Relaxed structures: P6/mmm TaB2(10-11) on P63/mmc Ti2AlN(0001)

3 cells of TaB2(10-11) on 5 of Ti2AlN(0001), with [1-210] along [11-20]; the film is strained by +1.0% and −3.5% in the plane and +0.9% along its normal. The learned potential PET-MAD placed the film on the substrate, for up to three pairs of terminations. DFT then relaxed up to 6 Å on each side of the interface, with the rest of the substrate held and the rest of the film rigid, and the same atoms of each slab alone.

The strained slab of P6/mmm TaB2(10-11) alone (36 B and 18 Ta atoms), relaxed in r2SCAN+rVV10:
54
Lattice="2.9751 0 0 -1.4876 12.8827 0 0 0 25.6" pbc="T T F"
B 1.488 0.748 7.238
B 0.001 5.042 7.238
B 1.488 9.336 7.238
B 0.001 0.101 7.527
B 1.489 4.395 7.527
B 0.001 8.689 7.527
Ta 0.001 2.545 7.673
Ta 1.488 6.839 7.673
Ta 0.001 11.133 7.673
B 1.488 3.271 9.338
B 0 7.565 9.338
B 1.488 11.86 9.338
Ta 1.489 0.81 9.667
Ta 0.001 5.104 9.667
Ta 1.489 9.398 9.667
B 0.001 2.678 9.998
B 1.489 6.972 9.998
B 0.001 11.266 9.998
B -0.004 1.52 11.399
B 1.484 5.815 11.399
B -0.004 10.109 11.399
Ta 1.487 3.386 11.76
Ta 0 7.68 11.76
Ta 1.487 11.974 11.76
B 1.486 0.971 12.102
B -0.001 5.266 12.102
B 1.486 9.56 12.102
B -0.002 4.137 13.498
B 1.486 8.432 13.498
B -0.001 12.726 13.498
Ta -0.001 1.719 13.846
Ta 1.486 6.013 13.846
Ta -0.001 10.307 13.846
B 1.486 3.587 14.196
B -0.002 7.882 14.196
B 1.486 12.176 14.196
B 1.486 2.443 15.583
B -0.002 6.737 15.583
B 1.486 11.032 15.583
Ta 1.486 0.023 15.931
Ta -0.001 4.317 15.931
Ta 1.486 8.611 15.931
B -0.001 1.856 16.268
B 1.486 6.15 16.268
B -0.001 10.444 16.268
B 0 0.745 17.945
Ta 1.487 2.608 17.919
B 1.487 5.04 17.945
Ta -0.001 6.902 17.919
B 0 9.334 17.945
Ta 1.487 11.197 17.919
B 1.488 0.094 18.336
B 0 4.389 18.336
B 1.488 8.683 18.336
